Relaxed point defects in Zr4TaAl3 (I4/mcm)

Each is one defect in a periodic cell, named by the atoms that it adds and removes. Nearby atoms may have rearranged, and its site needn't be the most stable one. Unless it was free, the lattice is the bulk crystal's, which may come from another functional.

One Zr vacancy (Al18Ta6Zr23), relaxed in PBEsol:
47
Lattice="0 10.7916 0 5.3958 -5.3958 7.9533 21.5833 0 15.9066" pbc="T T T"
Zr 2.464 0.87 2.653
Zr 2.995 6.263 2.665
Ta 5.394 0.024 3.988
Al 5.413 5.419 4.003
Al 3.669 1.73 5.313
Zr 6.275 2.972 5.327
Zr 4.583 7.819 5.426
Ta 5.388 0.066 6.611
Al 5.447 5.392 6.662
Zr 8.159 -1.014 7.953
Al 7.137 1.671 7.953
Zr 9.93 2.393 7.953
Zr 7.865 4.449 7.953
Al 9.057 7.096 7.953
Al 10.726 -0.028 9.272
Ta 10.789 5.406 9.29
Zr 9.934 -2.406 10.641
Zr 13.208 -0.869 10.588
Zr 11.656 2.395 10.617
Al 9.098 3.672 10.649
Zr 13.807 4.549 10.562
Al 12.529 7.121 10.611
Al 14.494 -1.724 13.211
Al 17.925 1.725 13.249
Zr 15.33 2.99 13.219
Al 12.547 3.706 13.181
Zr 13.787 6.263 13.241
Zr 17.052 7.79 13.243
Zr 13.255 0.87 13.253
Ta 16.185 0.01 14.57
Al 16.122 5.368 14.588
Al 17.875 -1.723 15.907
Zr 19.116 0.824 15.907
Zr 17.06 2.984 15.907
Al 19.891 3.707 15.907
Zr 18.513 6.274 15.907
Zr 20.715 8.351 15.907
Al 21.635 -0.004 17.198
Ta 21.575 5.462 17.249
Zr 20.771 2.424 18.434
Al 19.857 -3.665 18.547
Zr 22.462 -2.424 18.532
Al 23.339 3.706 18.632
Ta 21.582 -5.372 19.872
Al 21.6 0.024 19.857
Zr 24 -0.869 21.225
Zr 24.599 4.549 21.251

One Ta vacancy (Al18Ta5Zr24), relaxed in PBEsol:
47
Lattice="0 10.7916 0 5.3958 -5.3958 7.9533 21.5833 0 15.9066" pbc="T T T"
Zr 2.383 0.941 2.656
Zr 2.917 6.173 2.658
Al 5.386 5.386 3.975
Al 3.684 1.713 5.294
Zr 6.258 2.962 5.291
Zr 4.557 7.812 5.314
Al 7.131 9.058 5.27
Ta 5.412 -0.015 6.525
Al 5.418 5.389 6.63
Zr 6.266 -2.993 7.896
Zr 8.39 -0.869 7.896
Al 7.076 1.695 7.902
Zr 9.903 2.376 7.979
Zr 7.822 4.517 7.969
Al 9.066 7.123 7.961
Al 10.767 -0.023 9.289
Ta 10.78 5.409 9.288
Zr 9.852 -2.381 10.609
Zr 13.209 -0.875 10.601
Zr 11.692 2.367 10.59
Al 9.068 3.659 10.609
Zr 13.822 4.497 10.59
Al 12.53 7.121 10.609
Ta 10.796 5.393 11.895
Al 14.489 -1.725 13.254
Zr 13.219 0.843 13.256
Al 17.914 1.7 13.254
Zr 15.346 2.97 13.256
Zr 13.773 6.236 13.267
Zr 17.058 7.799 13.313
Ta 16.17 0.019 14.599
Al 16.196 5.376 14.584
Al 17.89 -1.701 15.922
Zr 19.209 0.89 15.932
Zr 17.067 2.971 15.922
Al 19.889 3.717 15.855
Zr 18.567 6.281 15.914
Zr 20.7 8.413 15.914
Al 21.607 0.026 17.242
Al 21.537 5.443 17.21
Al 19.92 -3.731 18.633
Zr 22.46 -2.415 18.554
Zr 20.807 2.48 18.564
Al 21.594 0.011 19.881
Ta 21.696 5.284 19.935
Zr 24.018 -0.86 21.197
Zr 24.577 4.527 21.266

One Al vacancy (Al17Ta6Zr24), relaxed in PBEsol:
47
Lattice="0 10.7916 0 5.3958 -5.3958 7.9533 21.5833 0 15.9066" pbc="T T T"
Zr 2.424 0.861 2.607
Zr 2.99 6.269 2.67
Al 5.396 5.396 4.012
Al 3.684 1.712 5.302
Al 7.108 9.08 5.302
Zr 6.261 2.997 5.375
Zr 4.531 7.795 5.375
Ta 5.396 0 6.632
Al 5.396 5.396 6.711
Zr 8.386 -0.874 7.935
Zr 9.918 2.406 7.935
Zr 6.257 -2.971 7.997
Al 7.12 1.701 7.953
Zr 7.82 4.535 7.997
Al 9.091 7.12 7.953
Al 10.792 0 9.279
Ta 10.792 5.396 9.279
Zr 9.918 -2.406 10.623
Zr 13.197 -0.874 10.623
Zr 11.665 2.406 10.623
Al 9.091 3.672 10.605
Zr 13.763 4.535 10.56
Al 12.492 7.12 10.605
Ta 10.792 5.396 11.925
Zr 15.322 2.997 13.183
Zr 13.789 6.261 13.183
Zr 17.053 7.795 13.183
Al 14.476 -1.712 13.255
Zr 13.19 0.865 13.328
Al 17.899 1.712 13.255
Al 16.187 5.396 14.545
Ta 16.187 0 14.586
Al 17.888 -1.724 15.906
Zr 17.061 2.99 15.888
Al 19.859 3.695 15.906
Zr 18.593 6.269 15.888
Zr 19.159 0.861 15.951
Zr 20.722 8.367 15.951
Ta 21.583 5.396 17.232
Zr 22.444 -2.424 18.514
Zr 20.722 2.424 18.514
Al 19.859 -3.695 18.558
Al 23.307 3.695 18.558
Al 21.583 0 19.8
Ta 21.583 5.396 19.879
Zr 23.982 -0.865 21.136
Zr 24.58 4.531 21.281
